Relaxed surfaces of Ba2CuOsO6 (I4/mmm)

Miller indices refer to the conventional cell with roughly a = 5.6 Å, c = 8.7 Å. A slab's termination, or an adsorbate's site, needn't be the most stable one. Unless it was free, the lattice is the bulk crystal's, which may come from another functional.

A (101) slab (12 Ba, 6 Cu, 36 O and 6 Os atoms, net moment 12.4 μB), relaxed in r2SCAN:
60
Lattice="5.83 0 0 -0.5205 9.7789 0 0 0 29.8164" pbc="T T F"
Cu -0.483 9.694 8.701
O 3.666 8.961 8.818
O -0.013 1.756 8.895
Ba 2.929 1.673 9.094
Ba -0.204 6.343 9.109
O 2.584 6.549 9.12
O 1.075 8.8 9.082
O 1.267 4.02 9.19
O 4.368 3.95 9.281
Os 2.583 8.079 10.084
Os -0.02 3.185 10.161
O 4.066 7.419 11.079
O 1.339 2.348 11.222
O 2.582 9.655 11.224
O 4.507 2.257 11.307
O 1.325 7.251 11.328
O -0.037 4.734 11.383
Ba 2.892 4.791 11.402
Ba -0.232 9.618 11.614
Cu 3.183 1.44 12.544
Cu 0.031 6.311 12.599
O 1.838 0.572 13.736
Ba 0.259 3.035 13.728
O 3.178 3.078 13.73
Ba 2.909 7.91 13.738
O 4.448 5.484 13.758
O -0.024 7.93 13.751
O 4.906 0.498 13.888
O 1.736 5.391 13.878
Os 3.175 4.607 14.908
Os 0 9.496 14.908
O 4.615 3.822 15.939
O 1.444 8.716 15.928
O 0.544 1.284 16.065
Ba 3.441 1.304 16.078
O 1.902 3.73 16.059
O 3.173 6.136 16.087
Ba 0.262 6.179 16.089
O 4.513 8.642 16.08
Cu 0.489 2.902 17.218
Cu 3.167 7.774 17.272
Ba 0.232 9.375 18.202
Ba 3.459 4.423 18.414
O 0.557 4.48 18.433
O 5.026 1.962 18.488
O 1.843 6.956 18.509
O 5.011 6.866 18.595
O 3.248 9.338 18.593
O 2.284 1.794 18.738
Os 3.768 1.135 19.733
Os 0.54 6.029 19.655
O 1.983 5.264 20.535
O 5.084 5.194 20.626
O 5.275 0.414 20.735
O 3.767 2.664 20.697
Ba 0.725 2.871 20.707
Ba 3.422 7.541 20.723
O 0.533 7.458 20.922
O 2.684 0.253 20.998
Cu 0.483 9.299 21.116

A (101) slab (6 Ba, 3 Cu, 18 O and 3 Os atoms, net moment 6.1 μB), relaxed in r2SCAN with the first 10 atoms held:
30
Lattice="5.5637 0 0 -2.7818 5.1235 0 0 0 28.6484" pbc="T T F"
Cu 2.782 2.103 12.572
Ba 0 3.909 13.74
O 1.367 1.334 13.76
O 4.197 1.334 13.76
O 2.782 4.117 13.874
Os 0 0.592 14.908
O 0 2.191 15.942
Ba 2.782 2.399 16.076
O -1.415 4.974 16.056
O 1.415 4.974 16.056
Cu 0 0.069 8.659
O -1.289 4.152 8.856
O 1.289 4.152 8.856
O 0 1.842 9.105
Ba 2.782 1.838 9.07
Os 0 3.533 10.105
O 2.782 0.051 11.071
O -1.38 2.831 11.272
O 1.38 2.831 11.272
Ba 0 0.33 11.59
Cu 0 4.192 17.233
Ba 0 0.885 18.409
O 2.782 1.147 18.507
O -1.402 3.463 18.452
O 1.402 3.463 18.452
Os 2.782 2.68 19.648
O 2.782 4.291 20.546
O 1.462 1.95 20.653
O 4.101 1.95 20.653
Ba 0 4.405 20.664

A (112) slab (8 Ba, 4 Cu, 24 O and 4 Os atoms, net moment 7.8 μB), relaxed in r2SCAN:
40
Lattice="5.83 0 0 0 7.8682 0 0 0 27.3634" pbc="T T F"
O 4.242 0 8.056
O 1.381 0 8.171
Os 2.853 0 9.162
O 2.821 1.938 9.246
O 2.821 5.93 9.246
Ba 5.771 1.888 9.45
Ba 5.771 5.981 9.45
Cu 2.862 3.934 9.555
O 1.334 0 10.747
O 4.005 0 10.667
O 1.217 3.934 10.768
O 4.416 3.934 10.85
Ba 2.902 1.939 12.223
O 5.806 1.98 12.215
Os 5.796 3.934 12.232
Ba 2.902 5.929 12.223
O 5.806 5.888 12.215
Cu 0.053 0 12.253
O 1.394 3.934 13.489
O 4.47 3.934 13.616
O 4.536 0 13.748
O 1.781 0 13.875
Os 3.21 0 15.132
Ba 0.273 1.995 15.141
O 3.199 1.954 15.148
Cu 3.122 3.934 15.11
Ba 0.273 5.873 15.141
O 3.199 5.915 15.148
O 4.589 0 16.513
O 1.958 0 16.595
O 1.842 3.934 16.617
O 5.001 3.934 16.696
Cu 0.313 0 17.808
Ba 3.235 2.046 17.914
Ba 3.235 5.822 17.914
O 0.354 1.996 18.117
O 0.354 5.872 18.117
Os 0.323 3.934 18.202
O 1.794 3.934 19.192
O 4.763 3.934 19.308

A (213) slab (12 Ba, 6 Cu, 36 O and 6 Os atoms, net moment 11.5 μB), relaxed in r2SCAN with the first 23 atoms held:
60
Lattice="5.83 0 0 2.6548 12.1542 0 0 0 27.9684" pbc="T T F"
O 4.425 4.127 11.797
Cu 0 0 12.105
O 4.06 8.027 12.413
Ba 2.915 1.91 12.575
O 5.83 1.943 12.583
O 7.18 7.993 12.55
Os 5.83 3.82 13.044
Ba 2.915 5.73 13.514
O 5.83 5.697 13.506
O 7.135 11.801 13.539
O 4.425 11.768 13.676
Cu 5.83 7.64 13.984
O 1.405 3.513 14.292
O 4.525 3.479 14.43
Ba 2.915 9.551 14.454
O 5.83 9.583 14.462
Os 5.83 11.461 14.924
O 3.175 1.184 15.386
Ba 6.09 1.217 15.394
O 4.48 7.288 15.418
O 1.77 7.254 15.556
Cu 3.175 3.127 15.864
O 7.235 11.154 16.172
O 4.263 1.108 8.045
O 1.407 1.065 8.172
O 5.53 11.171 8.82
Ba 2.687 10.924 8.914
Os 2.888 0.82 9.122
O 2.849 2.695 9.677
O 3.992 8.628 9.848
Ba 5.786 2.534 9.866
O 7.115 8.606 9.973
Cu 2.832 4.485 10.358
O 4.016 0.499 10.61
O 1.312 0.4 10.655
O 2.743 6.388 10.704
Ba 5.666 6.514 10.807
Os 2.705 8.294 11.087
O 1.225 4.177 11.638
O 2.676 10.22 11.553
Ba 5.589 10.294 11.577
Ba 6.067 4.964 16.151
O 4.616 11.12 16.343
O 3.195 5.084 16.443
Os 3.157 6.993 16.862
Ba 6.012 8.807 17.128
O 1.856 2.774 17.334
O 3.11 8.893 17.25
O 5.017 2.767 17.414
Cu 3.016 10.795 17.588
Ba 3.245 0.604 18.095
O 0.328 0.467 18.233
O 1.881 6.685 18.246
O 4.591 6.729 18.158
Os 6.155 2.297 18.859
Cu 6.113 5.899 18.869
Ba 3.214 4.282 19.075
O 6.166 4.134 19.415
O 1.813 2.028 19.797
O 4.769 1.973 19.922

A (301) slab (12 Ba, 6 Cu, 36 O and 6 Os atoms, net moment 11.6 μB), relaxed in r2SCAN with the first 21 atoms held:
60
Lattice="5.5637 0 0 -2.7818 13.2039 0 0 0 27.5372" pbc="T T F"
Cu 0 0 11.956
Ba 2.782 2.103 12.409
O -1.415 8.71 12.386
O 1.415 8.71 12.386
O 0 2.345 12.461
Os 0 4.206 12.862
O 0 6.067 13.263
Ba 2.782 6.309 13.315
O -1.367 12.906 13.339
O 1.367 12.906 13.339
Cu 0 8.412 13.769
O 1.367 3.918 14.198
O 4.197 3.918 14.198
Ba 2.782 10.515 14.222
O 0 10.756 14.274
Os 0 12.618 14.675
O 2.782 1.275 15.076
Ba 0 1.517 15.128
O -1.415 8.114 15.152
O 1.415 8.114 15.152
Cu 2.782 3.62 15.582
O 1.431 0.869 7.965
O 4.133 0.869 7.965
Ba 2.782 11.778 8.86
O 0 12.008 8.954
Os 2.782 0.626 9.098
O 2.782 2.361 9.716
Ba 0 2.546 9.745
O -1.438 9.358 9.802
O 1.438 9.358 9.802
O 2.782 7.106 10.524
O 1.376 0.311 10.565
O 4.188 0.311 10.565
Ba 0 7.19 10.597
Cu 2.782 5.241 10.652
Os 2.782 9.048 10.984
O 1.282 4.417 11.425
O 4.282 4.417 11.425
O 2.782 10.907 11.467
Ba 0 11.162 11.505
Ba 0 5.577 15.888
O -1.271 12.412 16.108
O 1.271 12.412 16.108
O 2.782 5.976 16.19
Os 2.782 7.848 16.542
Ba 0 9.753 16.882
O 2.782 9.795 16.921
Cu 2.782 11.669 16.928
O 1.351 3.382 16.966
O 4.213 3.382 16.966
Ba 2.782 1.051 17.797
O 0 1.186 17.862
O -1.461 7.664 17.889
O 1.461 7.664 17.889
Os 0 2.974 18.423
Cu 0 6.705 18.54
Ba 2.782 4.951 18.745
O 0 4.898 18.892
O 1.396 2.722 19.493
O 4.168 2.722 19.493
